Relaxed structures from a DFT study of the reaction Si-O + NH3 → Si-NH2 + H-O of one molecule with one Si-O bond in fluorosilicate glass (SiOF) with 7% F (modelled as Si36F8O68)

They can include metastable forms, forms that only their symmetry keeps from distorting, and reference structures, such as a clean host or a free molecule. Many lattices were held, and may come from another functional. Learned potentials proposed many of the starting structures, and made any amorphous part.

A cell of the film with the gas or its products, at a minimum along the reaction's path (8 F, 3 H, 1 N, 68 O and 36 Si atoms), relaxed in r2SCAN+rVV10:
116
Lattice="11.8931 -0.1358 -0.2051 -0.1372 11.8298 0.1637 -0.206 0.1629 12.0272" pbc="T T T"
Si 11.437 0.146 -0.146
O 5.521 4.877 0.135
H 5.334 1.873 0.282
O 10.841 3.498 0.407
Si 0.454 3.027 0.688
O 0.366 1.425 0.83
O 7.239 7.662 0.759
F 10.085 11.531 0.926
F 3.769 11.544 1.069
O 2.303 7.326 1.361
Si 5.368 4.619 1.712
O 1.245 3.66 1.924
O 3.83 4.247 2.083
Si 6.577 7.401 2.204
O 6.305 3.404 2.304
O 5.831 5.989 2.424
O 5.433 8.528 2.427
Si 3.362 11.636 2.593
O 1.765 11.457 2.69
Si 2.432 4.171 2.888
Si 1.97 7.167 2.923
O 3.989 1.251 2.95
O 0.45 7.663 3.145
O 11.735 0.764 3.347
O 7.76 7.453 3.295
O 2.072 5.641 3.439
O 4.078 10.484 3.447
O 11.584 9.992 3.458
F 10.032 2.649 3.575
Si 4.429 8.923 3.632
O 3.068 8.063 3.705
Si 6.56 2.894 3.82
Si 0.634 11.42 3.841
O 7.05 1.356 3.881
Si 11.586 8.473 4.002
O 2.575 3.117 4.126
Si 10.548 1.324 4.27
Si 3.825 2.1 4.339
O 10.092 7.972 4.301
O 9.35 0.25 4.37
O 5.15 2.974 4.618
O 7.629 3.823 4.57
Si 8.615 7.449 4.657
O 6.964 10.649 4.695
Si 7.789 0.254 4.795
O 5.236 8.697 5.02
O 1.351 11.419 5.287
O 8.704 6.019 5.386
O 3.638 1.039 5.535
O 0.594 8.588 5.545
Si 6.568 9.379 5.614
O 11.082 1.621 5.749
O 7.84 8.404 5.71
Si 8.31 4.535 5.829
F 9.655 3.801 6.223
Si 2.378 0.32 6.256
O 7.673 0.527 6.395
O 0.554 3.896 6.694
O 1.592 1.503 6.994
Si 0.229 2.349 7.026
O 7.367 4.389 7.116
O 0.37 6.488 7.058
Si 0.377 8.09 7.052
F 6.221 9.809 7.091
O 10.835 8.541 7.35
O 2.685 5.227 7.512
F 11.587 11.002 7.469
O 2.74 11.055 7.477
Si 1.058 5.136 7.58
O 9.09 10.521 7.761
O 1.568 8.673 7.974
Si 8.141 11.835 7.966
Si 10.547 9.943 8.083
O 11.574 2.086 8.325
O 5.079 4.373 8.349
O 9.135 1.221 8.401
Si 6.677 4.308 8.563
Si 2.437 9.918 8.567
Si 3.785 5.253 8.705
F 9.54 6.409 8.687
O 4.276 6.763 8.941
O 3.856 9.342 9.048
O 6.991 11.402 9.007
O 0.637 4.924 9.135
Si 10.313 1.862 9.277
O 6.979 2.93 9.367
O 7.222 5.551 9.451
O 10.895 9.82 9.653
O 1.6 10.492 9.837
O 9.861 3.272 9.916
Si 8.566 6.313 9.931
Si 4.25 8.043 9.914
O 3.065 4.636 10.036
O 8.241 7.795 10.444
O 10.67 0.85 10.478
Si 1.505 4.743 10.484
O 5.678 8.272 10.57
Si 6.752 11.357 10.595
H 4.69 2.185 10.728
Si 0.363 9.989 10.758
F 5.182 11.358 10.818
Si 6.993 2.409 10.915
O 7.524 0.879 11.04
O 9.304 5.508 11.118
O 3.156 7.816 11.069
O 1.038 3.448 11.317
Si 7.072 8.487 11.319
O 7.377 10.08 11.349
N 5.358 2.498 11.43
Si 9.467 3.92 11.353
O 1.253 6.007 11.444
O 0.648 8.534 11.384
H 5.182 4.183 11.67
O 8.035 3.29 11.798
Si 1.785 7.476 11.819
O 0.144 11.004 11.986

A cell of the film after the reaction (8 F, 3 H, 1 N, 68 O and 36 Si atoms), relaxed in r2SCAN+rVV10:
116
Lattice="11.8931 -0.1358 -0.2051 -0.1372 11.8298 0.1637 -0.206 0.1629 12.0272" pbc="T T T"
Si 11.437 0.143 -0.141
O 5.506 4.867 0.131
H 5.299 1.851 0.23
O 10.831 3.497 0.417
Si 0.446 3.029 0.691
O 0.361 1.427 0.831
O 7.242 7.662 0.756
F 10.09 11.524 0.935
F 3.771 11.551 1.07
O 2.31 7.315 1.367
Si 5.362 4.618 1.71
O 1.243 3.661 1.924
O 3.825 4.252 2.093
Si 6.579 7.399 2.201
O 6.297 3.4 2.3
O 5.834 5.987 2.417
O 5.435 8.526 2.426
Si 3.363 11.638 2.595
O 1.765 11.464 2.69
Si 2.425 4.17 2.894
Si 1.971 7.164 2.929
O 3.991 1.251 2.958
O 0.454 7.672 3.146
O 7.762 7.45 3.293
O 11.737 0.774 3.351
O 2.058 5.638 3.449
O 4.073 10.48 3.443
O 11.585 10.001 3.46
F 10.047 2.667 3.595
Si 4.43 8.921 3.63
O 3.074 8.055 3.71
Si 6.555 2.899 3.819
Si 0.636 11.429 3.843
O 7.045 1.361 3.887
Si 11.588 8.481 4.002
O 2.57 3.114 4.13
Si 10.553 1.333 4.278
Si 3.825 2.102 4.345
O 10.095 7.976 4.297
O 9.349 0.262 4.363
O 5.145 2.983 4.619
O 7.626 3.833 4.559
Si 8.619 7.451 4.655
O 6.967 10.654 4.691
Si 7.791 0.259 4.794
O 5.24 8.7 5.018
O 1.355 11.428 5.287
O 8.709 6.022 5.386
O 3.643 1.044 5.545
O 0.593 8.598 5.547
Si 6.572 9.383 5.611
O 7.843 8.408 5.706
O 11.084 1.611 5.762
Si 8.307 4.538 5.822
F 9.646 3.796 6.221
Si 2.382 0.321 6.261
O 7.68 0.524 6.395
O 0.549 3.891 6.699
O 1.596 1.501 7.005
Si 0.231 2.344 7.037
O 0.378 6.487 7.044
O 7.357 4.395 7.106
Si 0.38 8.089 7.051
F 6.225 9.814 7.087
O 10.837 8.535 7.354
O 2.686 5.217 7.511
F 11.597 10.992 7.475
O 2.744 11.051 7.478
Si 1.059 5.135 7.577
O 9.098 10.521 7.765
O 1.57 8.669 7.976
Si 8.147 11.834 7.967
Si 10.553 9.937 8.089
O 11.581 2.083 8.338
O 9.14 1.223 8.401
O 5.079 4.367 8.358
Si 6.679 4.308 8.558
Si 2.44 9.914 8.568
Si 3.782 5.244 8.707
F 9.549 6.404 8.69
O 4.269 6.756 8.944
O 3.859 9.336 9.048
O 6.996 11.403 9.006
O 0.633 4.936 9.133
Si 10.314 1.86 9.284
O 6.993 2.93 9.357
O 7.226 5.552 9.444
O 10.901 9.813 9.658
O 1.605 10.488 9.839
O 9.864 3.27 9.923
Si 8.569 6.312 9.929
Si 4.251 8.036 9.916
O 3.057 4.626 10.036
O 8.245 7.795 10.441
O 10.66 0.844 10.485
Si 1.497 4.744 10.483
O 5.682 8.263 10.566
Si 6.749 11.356 10.593
H 4.688 2.226 10.674
Si 0.37 9.988 10.762
F 5.178 11.354 10.811
Si 6.99 2.409 10.905
O 7.516 0.879 11.043
O 9.3 5.507 11.12
O 3.162 7.814 11.076
O 1.02 3.452 11.314
Si 7.074 8.485 11.315
O 7.374 10.079 11.347
N 5.348 2.501 11.398
Si 9.462 3.92 11.358
O 1.253 6.008 11.445
O 0.656 8.537 11.396
H 5.175 4.17 11.668
O 8.027 3.291 11.794
Si 1.79 7.474 11.825
O 0.15 11.008 11.987

A cell of the film after the gas was taken out (8 F, 68 O and 36 Si atoms), relaxed in r2SCAN+rVV10:
112
Lattice="11.8931 -0.1358 -0.2051 -0.1372 11.8298 0.1637 -0.206 0.1629 12.0272" pbc="T T T"
O 5.949 3.339 0.12
O 11.117 3.832 0.27
F 10.014 0.132 0.533
Si 0.627 3.176 0.671
O 0.34 1.603 0.858
F 3.487 11.548 0.924
O 7.168 8.103 0.953
O 6.166 5.666 1.349
Si 5.695 4.121 1.514
O 2.32 7.274 1.454
O 1.433 3.765 1.921
O 4.119 4.051 1.911
Si 6.623 7.051 2.048
Si 3.485 11.434 2.495
O 6.616 3.434 2.656
Si 2.75 4.074 2.795
O 5.329 7.691 2.77
O 4.265 0.967 2.923
O 4.356 10.147 2.917
Si 2.058 7.023 3.021
O 1.957 11.261 2.957
F 9.898 2.252 3.14
O 7.793 6.76 3.13
O 11.733 0.463 3.26
O 0.485 7.248 3.326
O 2.543 5.539 3.443
Si 4.437 8.707 3.645
O -0.16 9.822 3.589
O 2.952 8.102 3.842
Si 0.669 11.168 3.913
O 7.259 1.185 3.952
O 2.823 2.936 3.951
Si 11.572 8.203 4.008
Si 10.598 1.214 4.11
Si 6.741 2.706 4.083
O 10.013 7.803 4.12
Si 3.964 1.829 4.277
Si 8.601 7.114 4.487
O 9.527 0.132 4.657
O 5.271 2.643 4.754
O 7.162 10.522 4.876
Si 7.939 0.141 4.971
O 7.751 3.486 5.052
O 5.133 8.866 5.097
O 11.199 2.025 5.346
O 3.54 0.764 5.403
O 8.871 5.803 5.382
O 7.668 8.049 5.413
O 1.134 11.26 5.467
O 0.429 8.401 5.632
Si 6.605 9.222 5.639
Si 8.44 4.452 6.12
Si 2.236 0.328 6.255
O 7.67 0.53 6.524
O 0.64 4.151 6.633
O 1.565 1.696 6.743
F 9.778 3.807 6.659
Si 0.232 2.593 6.791
Si 0.238 8.215 7.206
F 6.47 9.476 7.193
O 7.526 4.592 7.42
O 10.729 8.799 7.404
O 0.2 6.633 7.473
O 2.664 5.566 7.578
Si 1.058 5.292 7.683
O 2.549 11.291 7.682
F 11.419 11.25 7.781
Si 8.182 0.176 8.015
O 11.469 2.208 8.029
O 1.45 8.885 8.037
O 8.952 10.651 8.139
O 5.111 4.714 8.272
Si 10.442 10.094 8.312
O 9.033 1.43 8.555
Si 3.821 5.56 8.714
F 9.349 6.858 8.737
Si 2.3 10.098 8.717
Si 6.644 4.62 8.76
O 4.322 7.056 8.994
Si 10.371 2.075 9.175
O 0.751 4.789 9.19
O 3.748 9.564 9.156
O 6.811 11.769 9.181
O 7.113 5.908 9.638
O 6.805 3.315 9.704
O 10.018 3.511 9.833
O 10.827 9.794 9.847
Si 4.207 8.289 10.018
O 1.487 10.581 10.034
O 3.207 4.914 10.08
Si 8.492 6.653 10.052
O 10.904 1.084 10.342
Si 1.651 4.826 10.524
O 8.189 8.099 10.682
O 5.61 8.538 10.728
Si 6.455 11.709 10.753
F 4.895 11.5 10.854
Si 0.273 10.066 10.97
O 9.352 5.74 11.069
O 3.11 7.966 11.154
O 6.956 1.261 11.33
Si 6.951 2.874 11.265
Si 9.671 4.166 11.278
O 1.348 3.501 11.377
O 1.243 6.116 11.407
Si 6.991 8.849 11.476
O 7.204 10.456 11.466
O 0.614 8.648 11.651
Si 11.191 0.549 11.835
O 8.356 3.424 11.864
Si 1.765 7.551 11.921
O -0.026 11.131 12.143

A cell of the film with the gas or its products, at a minimum along the reaction's path (8 F, 3 H, 1 N, 68 O and 36 Si atoms), relaxed in r2SCAN+rVV10:
116
Lattice="11.5914 -0.0916 -0.1831 -0.0939 12.4355 0.1593 -0.1826 0.161 11.8605" pbc="T T T"
O 4.992 0.063 -0.033
O 5.328 3.209 0.066
Si 0.802 7.579 0.242
O 1.995 8.686 0.225
F 5.778 7.228 0.251
O 10.607 0.758 0.373
Si 8.929 4.217 0.363
O 1.446 6.105 0.371
O 8.84 11.15 0.54
Si 10.387 11.583 0.566
Si 2.806 5.328 0.657
Si 7.386 10.516 0.686
O 7.819 3.182 0.92
O 7.509 8.956 1.096
Si 6.284 2.966 1.327
O 2.49 3.905 1.317
O 11.425 7.766 1.308
Si 5.493 0.048 1.512
Si 6.55 7.738 1.532
O 9.463 5.114 1.582
F 3.635 6.176 1.736
O 6.497 11.298 1.806
O 6.149 1.473 1.886
O 11.074 11.068 1.922
F 1.038 1.96 2.15
O 7.362 6.517 2.171
F 5.875 3.981 2.47
Si 2.062 3.068 2.626
O 5.473 8.244 2.634
O 4.158 12.281 2.691
Si 8.734 5.923 2.788
Si 11.208 7.631 2.915
O 3.406 2.328 3.157
O 9.693 7.146 3.194
Si 10.75 10.604 3.426
H 3.239 5.904 3.548
O 11.262 9.09 3.599
Si 3.725 0.845 3.706
O 1.391 3.973 3.744
O 0.744 6.757 3.728
O 9.167 10.835 3.738
O 8.418 5.008 4.085
Si 5.454 8.032 4.224
O 2.354 0.283 4.304
O 10.938 4.85 4.494
N 2.901 5.784 4.507
Si 0.965 5.342 4.581
F 5.604 6.488 4.567
O -0.051 11.581 4.697
O 4.029 8.488 4.825
O 6.883 11.794 4.76
O 4.865 0.893 4.857
H 3.489 5.064 4.934
O 6.67 8.811 4.921
H 3.109 6.666 4.979
Si 8.436 11.431 5.061
Si 9.546 4.503 5.164
O 2.11 10.226 5.306
Si 1.41 11.682 5.341
O 9.321 0.288 5.415
O 9.393 2.908 5.379
Si 5.59 12.102 5.679
Si 3.512 9.651 5.838
O 4.614 10.821 5.823
O 1.147 5.417 6.231
O 8.44 10.263 6.201
Si 9.658 1.604 6.274
Si 7.512 8.953 6.295
O 8.356 7.623 6.503
O 9.316 5.212 6.616
O 11.197 1.572 6.796
O 1.341 12.203 6.862
O 6.095 12.459 7.167
O 3.281 9.002 7.289
O 2.938 3.865 7.389
O 8.658 1.609 7.531
Si 2.007 5.182 7.545
Si 8.879 6.478 7.506
F 6.489 9.127 7.495
Si 0.715 0.771 7.75
O 4.406 1.705 7.801
O 2.965 6.451 7.88
O 0.946 8.05 8.239
Si 5.51 0.652 8.325
O 10.104 7.093 8.348
Si 2.564 7.967 8.297
O 1.844 1.706 8.422
Si 3.185 2.593 8.368
O 7.689 6.116 8.548
F 1.03 4.963 8.782
O 10.755 9.656 8.943
Si 8.112 2.021 8.968
Si 11.194 8.085 8.957
O -0.115 12.306 9.03
O 7.947 3.61 9.066
O 6.666 1.341 9.22
O 4.709 11.963 9.412
Si 7.334 4.984 9.636
O 3.634 3.139 9.82
O 5.729 4.843 9.814
O 3.029 8.324 9.8
Si -0.025 10.944 9.88
O 1.532 10.498 10.03
O 9.147 1.53 10.097
F 0.087 2.269 10.513
Si 4.531 4.173 10.671
O -0.164 7.785 10.695
Si 2.557 9.506 10.809
Si 4.922 11.444 10.923
Si 10.303 2.043 11.097
O 8.063 5.29 11.062
O 6.412 10.833 11.131
O 3.539 5.332 11.212
O 10.952 11.088 11.162
O 3.846 10.31 11.299
O 9.984 3.512 11.663

A cell of the film with the gas or its products, at a minimum along the reaction's path (8 F, 3 H, 1 N, 68 O and 36 Si atoms), relaxed in r2SCAN+rVV10:
116
Lattice="11.5914 -0.0916 -0.1831 -0.0939 12.4355 0.1593 -0.1826 0.161 11.8605" pbc="T T T"
O 4.922 0.022 0.008
F 6.101 7.331 0.108
O 10.665 0.906 0.23
Si 0.797 7.423 0.172
O 2 8.512 0.174
Si 8.851 4.26 0.293
O 1.415 5.955 0.447
O 8.804 11.384 0.593
Si 10.371 11.754 0.587
Si 2.852 5.303 0.745
Si 7.413 10.629 0.798
O 7.797 3.184 0.884
Si 6.22 3.014 1.146
O 11.352 7.727 1.159
O 7.663 9.088 1.246
O 2.672 3.782 1.256
Si 5.427 0.105 1.547
O 9.415 5.159 1.501
Si 6.67 7.835 1.492
O 6.006 1.584 1.825
F 3.552 6.164 1.88
O 6.489 11.414 1.889
O 11.02 11.383 2.007
F 5.733 4.129 2.162
O 7.392 6.614 2.249
F 0.935 2.158 2.29
O 5.435 8.322 2.418
Si 2.115 3.156 2.632
O 4.107 12.33 2.738
Si 8.771 5.951 2.762
Si 11.209 7.713 2.772
O 9.763 7.136 3.182
O 3.3 2.319 3.338
O 11.221 9.196 3.376
Si 10.67 10.704 3.419
O 1.557 4.338 3.54
O 0.786 6.886 3.591
O 9.075 10.863 3.718
Si 3.615 0.804 3.795
O 8.591 4.978 4.045
Si 5.279 7.987 3.98
F 5.324 6.412 4.176
O 2.247 0.153 4.31
Si 0.972 5.528 4.458
O 3.885 8.507 4.567
O 11.423 11.431 4.644
O 11.118 4.961 4.799
O 6.529 8.611 4.798
O 6.748 11.74 4.779
O 4.717 0.802 4.981
Si 8.307 11.384 5.055
Si 9.642 4.476 5.197
O 9.572 2.864 5.266
O 1.982 10.125 5.408
Si 1.32 11.596 5.418
O 9.175 0.235 5.466
O 2.038 5.81 5.622
H 4.738 5.007 5.744
Si 5.464 11.988 5.737
Si 3.418 9.497 5.761
O 4.511 10.687 5.846
Si 7.391 8.795 6.149
O 8.289 10.132 6.103
Si 9.611 1.578 6.245
H 4.581 6.501 6.413
O 8.297 7.496 6.355
O 9.255 5.104 6.644
N 4.414 5.508 6.571
O 11.098 1.451 6.867
O 1.294 12.146 6.929
O 2.958 3.604 7.14
Si 2.473 5.179 7.075
O 3.313 8.638 7.116
O 5.996 12.327 7.216
O 8.508 1.8 7.394
H 4.988 5.237 7.372
Si 8.855 6.447 7.446
F 6.379 8.903 7.368
F 0.945 4.868 7.617
Si 0.658 0.706 7.819
O 4.397 1.622 8.013
O 10.073 7.134 8.231
O 0.929 8.136 8.183
Si 3.115 2.551 8.339
O 2.815 6.291 8.252
Si 2.524 7.866 8.306
Si 5.497 0.527 8.414
O 1.796 1.638 8.471
O 7.671 6.12 8.504
Si 8.057 2.038 8.907
Si 11.191 8.046 8.923
O 7.732 3.59 9.115
O 10.733 9.601 9.093
O -0.156 12.258 9.124
O 6.731 1.175 9.237
O 4.717 11.822 9.492
O 5.595 5.003 9.64
Si 7.219 5.031 9.597
O 3.446 3.365 9.705
O 3.061 8.425 9.717
O 9.247 1.612 9.9
Si -0.055 10.913 9.998
O 1.508 10.51 10.161
F 0.131 2.49 10.421
Si 4.455 4.283 10.558
O -0.113 7.558 10.594
Si 2.553 9.468 10.835
Si 10.332 2.177 10.948
O 7.901 5.333 11.043
Si 4.896 11.364 11.022
O 3.622 5.438 11.315
O 6.396 10.796 11.263
O 10.91 11.085 11.273
O 3.827 10.234 11.422
O 9.906 3.62 11.514
O 5.223 3.341 11.633

A cell of the film after the reaction (8 F, 3 H, 1 N, 68 O and 36 Si atoms), relaxed in r2SCAN+rVV10:
116
Lattice="11.5914 -0.0916 -0.1831 -0.0939 12.4355 0.1593 -0.1826 0.161 11.8605" pbc="T T T"
Si 0.685 7.626 0.108
O 1.959 8.641 0.114
O 5.015 12.246 0.089
O 10.356 0.841 0.235
F 5.898 7.102 0.196
Si 8.993 4.247 0.31
O 1.245 6.139 0.396
O 5.361 3.443 0.482
O 8.998 10.946 0.482
Si 10.432 11.675 0.499
Si 7.541 10.33 0.682
Si 2.597 5.416 0.843
O 7.947 3.149 0.874
O 11.144 8.063 0.955
O 7.655 8.785 1.14
Si 6.483 2.889 1.477
O 9.565 5.115 1.535
Si 6.612 7.614 1.511
Si 5.569 12.328 1.616
O 6.347 1.318 1.735
O 2.216 4.14 1.735
F 3.469 6.348 1.796
O 6.669 11.153 1.784
O 11.163 11.42 1.905
F 0.999 1.913 2.097
O 7.386 6.39 2.204
O 5.476 8.166 2.517
Si 11.138 7.931 2.588
Si 2.03 2.922 2.745
Si 8.851 5.948 2.731
O 4.35 12.171 2.668
O 3.472 2.205 2.926
F 6.329 3.628 2.863
O 0.908 7.244 3.028
O 9.76 7.225 3.057
O 11.094 9.326 3.391
Si 10.731 10.88 3.355
Si 3.8 0.764 3.586
O 9.155 11.155 3.633
H 1.37 6.963 3.859
H 2.93 5.754 3.953
O 2.387 0.199 4.081
O 8.663 5.073 4.073
Si 5.294 8.014 4.104
O 1.427 3.386 4.17
F 5.289 6.475 4.497
O 3.89 8.619 4.6
O 11.182 5.059 4.688
N 2.296 5.884 4.737
O -0.078 11.73 4.73
O 6.852 11.82 4.734
O 4.823 0.897 4.837
O 6.524 8.746 4.842
Si 8.414 11.501 5.031
Si 1.129 4.688 5.093
O 9.693 2.958 5.247
Si 9.713 4.574 5.197
Si 1.42 11.794 5.291
O 2.006 10.293 5.37
H 2.807 6.3 5.509
O 9.266 0.313 5.559
Si 3.441 9.674 5.741
Si 5.554 12.102 5.656
O 4.555 10.839 5.794
O 8.451 10.162 5.974
Si 7.429 8.925 6.163
Si 9.701 1.7 6.262
O 8.135 7.521 6.443
O 1.204 4.42 6.69
O 9.339 5.212 6.651
O 1.481 12.494 6.74
O 11.19 1.632 6.909
O 6.12 12.438 7.119
O 3.265 8.914 7.151
O 8.557 2.013 7.35
F 6.483 9.262 7.394
Si 8.756 6.471 7.496
Si 0.831 0.901 7.748
O 2.736 6.425 7.661
Si 2.151 4.94 7.879
O 3.401 3.941 7.973
O 0.814 8.141 8.022
O 4.579 1.608 8.129
Si 2.422 7.948 8.124
O 9.93 7.264 8.264
Si 5.695 0.48 8.401
O 1.956 1.812 8.485
O 7.61 6.006 8.554
Si 3.4 2.51 8.736
Si 11.118 8.172 8.831
Si 8.174 2.062 8.899
O 10.768 9.759 8.966
O 0.068 12.334 8.97
O 6.977 1.02 9.227
F 1.275 4.924 9.201
O 7.65 3.515 9.294
O 4.919 11.71 9.388
O 2.897 8.206 9.645
O 9.507 1.709 9.723
Si 7.198 4.987 9.745
Si 0.089 11.004 9.858
O 1.628 10.489 9.96
O 5.604 4.916 10.068
O 3.78 2.888 10.268
O -0.132 7.729 10.49
F 0.334 2.258 10.739
Si 2.573 9.396 10.705
Si 5.055 11.18 10.9
Si 10.406 2.133 10.987
Si 4.491 4.163 10.997
O 8.05 5.353 11.087
O 6.533 10.563 11.143
O 11.131 11.253 11.146
O 3.945 10.056 11.192
O 3.33 5.202 11.431
O 10.039 3.609 11.501

A cell of the film with the gas or its products, at a minimum along the reaction's path (8 F, 3 H, 1 N, 68 O and 36 Si atoms), relaxed in r2SCAN+rVV10:
116
Lattice="11.5914 -0.0916 -0.1831 -0.0939 12.4355 0.1593 -0.1826 0.161 11.8605" pbc="T T T"
O 10.213 3.335 -0.094
O 5.011 0.036 0.002
O 5.397 3.102 0.004
F 5.811 7.217 0.256
Si 0.913 7.572 0.282
O 2.068 8.714 0.298
Si 8.919 4.124 0.445
O 1.587 6.114 0.441
O 10.58 0.772 0.508
O 8.901 11.085 0.63
Si 2.964 5.357 0.743
Si 7.421 10.501 0.747
Si 10.422 11.593 0.683
O 7.851 3.04 1.002
O 7.499 8.942 1.167
Si 6.281 2.898 1.323
O 2.645 3.881 1.3
O 11.478 7.758 1.306
Si 5.474 0.006 1.557
Si 6.516 7.731 1.572
O 9.398 5.036 1.682
O 6.522 11.299 1.848
F 3.719 6.157 1.886
O 6.072 1.448 1.965
O 11.073 11.126 2.081
F 0.93 2.21 2.234
O 7.327 6.515 2.237
F 5.86 3.989 2.389
Si 2.15 3.147 2.63
O 5.406 8.217 2.637
O 4.113 12.199 2.699
Si 8.697 5.933 2.838
Si 11.206 7.625 2.891
O 3.331 2.221 3.196
O 9.698 7.143 3.164
H 10.035 1.791 3.525
Si 10.698 10.547 3.537
O 11.275 9.05 3.625
Si 3.624 0.723 3.72
O 1.622 4.19 3.725
O 0.685 6.681 3.706
O 9.109 10.73 3.819
H 11.274 0.871 4.072
H 11.321 2.512 4.227
O 8.465 5.108 4.208
Si 5.27 7.857 4.202
O 2.229 0.132 4.259
N 10.713 1.696 4.284
F 5.344 6.297 4.441
Si 0.843 5.326 4.566
O 10.987 4.626 4.749
O 6.749 11.696 4.708
O 3.865 8.373 4.782
O 4.711 0.769 4.912
O -0.135 11.471 4.885
O 6.495 8.56 4.983
Si 8.287 11.336 5.099
Si 9.473 4.527 5.349
O 2.03 10.107 5.409
Si 1.377 11.571 5.437
O 9.117 0.192 5.485
O 9.099 3.006 5.63
Si 5.492 11.99 5.687
O 4.552 10.685 5.832
O 1.692 5.646 5.892
Si 3.454 9.506 5.854
Si 9.753 1.566 6.103
O 8.205 10.168 6.223
Si 7.316 8.836 6.339
O 8.269 7.594 6.597
O 9.439 5.335 6.738
O 11.28 1.53 6.756
O 1.405 12.158 6.931
O 6.045 12.382 7.144
O 3.006 3.823 7.314
O 3.313 8.867 7.319
Si 2.132 5.172 7.363
F 6.303 8.997 7.547
O 8.915 1.487 7.553
Si 8.886 6.545 7.635
Si 0.762 0.771 7.78
O 4.503 1.738 7.899
O 2.949 6.359 8.083
F 0.815 4.877 8.207
Si 5.593 0.631 8.336
O 0.954 8.056 8.262
O 1.903 1.712 8.421
Si 3.235 2.609 8.372
Si 2.568 7.908 8.37
O 10.069 7.24 8.457
O 7.74 6.093 8.674
Si 8.276 1.951 8.913
O 8.049 3.551 9.021
Si 11.245 8.14 9.033
O 10.844 9.714 9.084
O -0.04 12.35 9.116
O 6.822 1.263 9.16
O 4.784 11.962 9.447
Si 7.386 4.871 9.656
O 3.563 3.236 9.825
O 5.778 4.735 9.766
O 3.021 8.318 9.86
Si 0.065 11.012 9.997
O 1.622 10.563 10.134
O 9.235 1.529 10.152
F 0.182 2.231 10.693
Si 4.576 4.156 10.675
O -0.044 7.756 10.734
Si 2.626 9.521 10.87
Si 4.998 11.435 10.949
O 8.031 5.148 11.131
Si 10.351 2.028 11.19
O 6.496 10.851 11.174
O 3.72 5.374 11.312
O 3.96 10.265 11.326
O 11.059 11.158 11.293

A cell of the film with the gas or its products, at a minimum along the reaction's path (8 F, 3 H, 1 N, 68 O and 36 Si atoms), relaxed in r2SCAN+rVV10:
116
Lattice="11.5914 -0.0916 -0.1831 -0.0939 12.4355 0.1593 -0.1826 0.161 11.8605" pbc="T T T"
O 10.147 3.289 -0.073
O 5.061 0.037 0.044
O 5.367 3.198 0.008
O 10.789 0.716 0.33
F 5.991 7.157 0.334
Si 0.851 7.51 0.302
O 2.071 8.582 0.29
Si 8.97 4.252 0.454
O 1.45 6.024 0.506
O 8.933 11.148 0.59
Si 10.49 11.551 0.637
Si 2.86 5.32 0.801
Si 7.48 10.518 0.797
O 7.785 3.327 1.038
Si 6.242 3.027 1.337
O 2.599 3.822 1.339
O 11.452 7.773 1.339
O 7.589 8.971 1.269
Si 5.573 0.067 1.584
O 9.57 5.142 1.654
Si 6.645 7.72 1.659
O 6.172 1.532 1.909
F 3.605 6.15 1.929
O 6.623 11.365 1.893
H 8.818 1.251 1.956
O 11.109 11.126 2.053
F 5.719 4.032 2.439
O 7.468 6.528 2.36
F 0.943 2.248 2.555
O 5.478 8.172 2.674
H 10.196 1.578 2.766
Si 2.222 3.169 2.758
O 4.252 12.265 2.769
N 9.256 1.195 2.872
Si 8.859 5.92 2.892
Si 11.297 7.671 2.949
O 3.452 2.265 3.257
O 9.829 7.121 3.33
H 8.745 1.847 3.464
Si 10.794 10.615 3.547
O 11.388 9.114 3.637
O 0.828 6.756 3.724
Si 3.769 0.779 3.797
O 1.861 4.315 3.81
O 9.216 10.693 3.912
O 8.647 4.932 4.16
Si 5.308 7.875 4.248
O 2.396 0.173 4.343
F 5.32 6.319 4.533
Si 1.013 5.42 4.61
O 11.175 4.699 4.811
O 3.915 8.466 4.782
O -0.027 11.576 4.845
O 6.909 11.769 4.843
O 4.872 0.82 4.979
O 6.557 8.551 5.019
Si 8.437 11.334 5.184
Si 9.672 4.389 5.305
O 9.49 2.79 5.438
O 2.095 10.195 5.546
Si 1.443 11.665 5.475
O 9.331 0.124 5.696
Si 5.609 12.018 5.774
O 1.829 5.785 5.949
Si 3.527 9.56 5.905
O 4.654 10.719 5.88
Si 7.455 8.76 6.339
O 8.301 10.123 6.274
Si 9.662 1.515 6.424
O 8.421 7.492 6.485
O 9.41 5.102 6.736
O 11.174 1.531 7.003
O 1.404 12.288 6.959
O 3.032 3.802 7.276
O 3.428 8.851 7.346
O 6.091 12.374 7.271
Si 2.25 5.21 7.386
O 8.598 1.691 7.611
Si 8.983 6.431 7.553
F 6.497 8.835 7.602
Si 0.769 0.788 7.899
O 4.424 1.642 7.941
O 3.133 6.33 8.142
F 0.928 4.94 8.235
O 10.226 7.099 8.323
O 1.109 7.973 8.345
Si 5.519 0.569 8.434
Si 3.235 2.63 8.388
Si 2.728 7.88 8.419
O 1.873 1.781 8.524
O 7.82 6.102 8.626
Si 11.325 8.037 9.004
O 10.919 9.617 9.01
Si 8.078 2.01 9.081
O 0.026 12.284 9.204
O 6.67 1.264 9.331
O 7.88 3.586 9.252
O 4.742 11.863 9.521
Si 7.387 5.035 9.744
O 3.654 3.347 9.77
O 5.779 5.018 9.914
O 3.2 8.308 9.898
Si 0.112 10.889 10
O 1.67 10.454 10.145
O 9.152 1.5 10.168
F 0.056 2.4 10.465
Si 4.564 4.294 10.701
O -0.095 7.693 10.742
Si 2.676 9.445 10.925
Si 4.991 11.385 11.041
Si 10.336 2.038 11.119
O 8.166 5.347 11.141
O 6.487 10.788 11.248
O 11.072 10.964 11.29
O 3.605 5.417 11.355
O 3.936 10.252 11.481
